Relaxed surfaces of HS6Cd6Cl (P21/m)

Miller indices refer to the conventional cell with roughly a = 4.1 Å, b = 4.1 Å, c = 40.2 Å, beta = 90.2°. A slab's termination, or an adsorbate's site, needn't be the most stable one. Unless it was free, the lattice is the bulk crystal's, which may come from another functional.

A (001) slab (12 Cd, 2 Cl, 2 H and 12 S atoms), relaxed in r2SCAN+rVV10:
28
Lattice="4.1152 0 0 0 4.115 0 0 0 51.7233" pbc="T T F"
H 2.278 1.029 6.767
S 1.034 1.029 7.284
Cd 1.266 3.086 8.772
S 3.311 3.086 10.247
Cd 3.293 1.029 11.723
S 1.237 1.029 13.198
Cd 1.239 3.086 14.672
S 3.296 3.086 16.146
Cd 3.296 1.029 17.62
S 1.239 1.029 19.094
Cd 1.239 3.086 20.568
S 3.297 3.086 22.041
Cd 3.298 1.029 23.499
Cl 1.241 1.029 24.898
Cl 3.299 3.086 26.825
Cd 1.241 3.086 28.224
S 1.243 1.029 29.682
Cd 3.3 1.029 31.155
S 3.301 3.086 32.629
Cd 1.243 3.086 34.103
S 1.243 1.029 35.577
Cd 3.301 1.029 37.051
S 3.303 3.086 38.526
Cd 1.247 3.086 40
S 1.229 1.029 41.476
Cd 3.273 1.029 42.951
S 3.505 3.086 44.44
H 2.261 3.086 44.956

A (001) slab (12 Cd, 2 Cl, 2 H and 12 S atoms), relaxed in r2SCAN+rVV10:
28
Lattice="4.1152 0 0 0 4.115 0 0 0 51.5468" pbc="T T F"
Cl 3.202 3.086 6.822
Cd 1.145 3.086 8.246
S 1.147 1.029 9.705
Cd 3.204 1.029 11.179
S 3.206 3.086 12.653
Cd 1.148 3.086 14.127
S 1.149 1.029 15.602
Cd 3.207 1.029 17.075
S 3.208 3.086 18.55
Cd 1.151 3.086 20.024
S 1.143 1.029 21.499
Cd 3.195 1.029 22.972
S 3.357 3.086 24.462
H 2.076 3.086 24.882
H 2.888 1.029 26.665
S 1.607 1.029 27.085
Cd 1.769 3.086 28.574
S 3.821 3.086 30.048
Cd 3.813 1.029 31.523
S 1.756 1.029 32.997
Cd 1.757 3.086 34.471
S 3.815 3.086 35.945
Cd 3.816 1.029 37.419
S 1.758 1.029 38.893
Cd 1.76 3.086 40.368
S 3.817 3.086 41.841
Cd 3.819 1.029 43.301
Cl 1.762 1.029 44.725

A (001) slab (24 Cd, 4 Cl, 4 H and 24 S atoms), relaxed in r2SCAN+rVV10 with the first 30 atoms held:
56
Lattice="4.1152 0 0 0 4.115 0 0 0 90.8285" pbc="T T F"
Cl 1.241 1.029 24.893
Cl 3.298 3.086 26.831
Cd 1.241 3.086 28.213
S 1.24 1.029 29.652
Cd 3.298 1.029 31.102
S 3.297 3.086 32.55
Cd 1.24 3.086 33.998
S 1.239 1.029 35.446
Cd 3.297 1.029 36.894
S 3.298 3.086 38.342
Cd 1.241 3.086 39.79
S 1.237 1.029 41.241
Cd 3.292 1.029 42.692
S 3.401 3.086 44.162
H 2.109 3.086 44.533
H 2.855 1.029 46.295
S 1.563 1.029 46.667
Cd 1.672 3.086 48.136
S 3.727 3.086 49.588
Cd 3.723 1.029 51.039
S 1.666 1.029 52.487
Cd 1.667 3.086 53.935
S 3.725 3.086 55.383
Cd 3.724 1.029 56.83
S 1.667 1.029 58.278
Cd 1.666 3.086 59.727
S 3.724 3.086 61.177
Cd 3.723 1.029 62.616
Cl 1.666 1.029 63.998
Cl 3.723 3.086 65.936
H 2.277 1.029 6.767
S 1.032 1.029 7.28
Cd 1.267 3.086 8.766
S 3.312 3.086 10.243
Cd 3.295 1.029 11.719
S 1.239 1.029 13.193
Cd 1.241 3.086 14.668
S 3.299 3.086 16.141
Cd 3.299 1.029 17.615
S 1.241 1.029 19.089
Cd 1.242 3.086 20.562
S 3.299 3.086 22.034
Cd 3.299 1.029 23.492
Cd 1.665 3.086 67.336
S 1.665 1.029 68.794
Cd 3.723 1.029 70.266
S 3.723 3.086 71.74
Cd 1.665 3.086 73.213
S 1.665 1.029 74.687
Cd 3.723 1.029 76.161
S 3.725 3.086 77.635
Cd 1.669 3.086 79.109
S 1.652 1.029 80.586
Cd 3.697 1.029 82.062
S 3.932 3.086 83.549
H 2.687 3.086 84.062
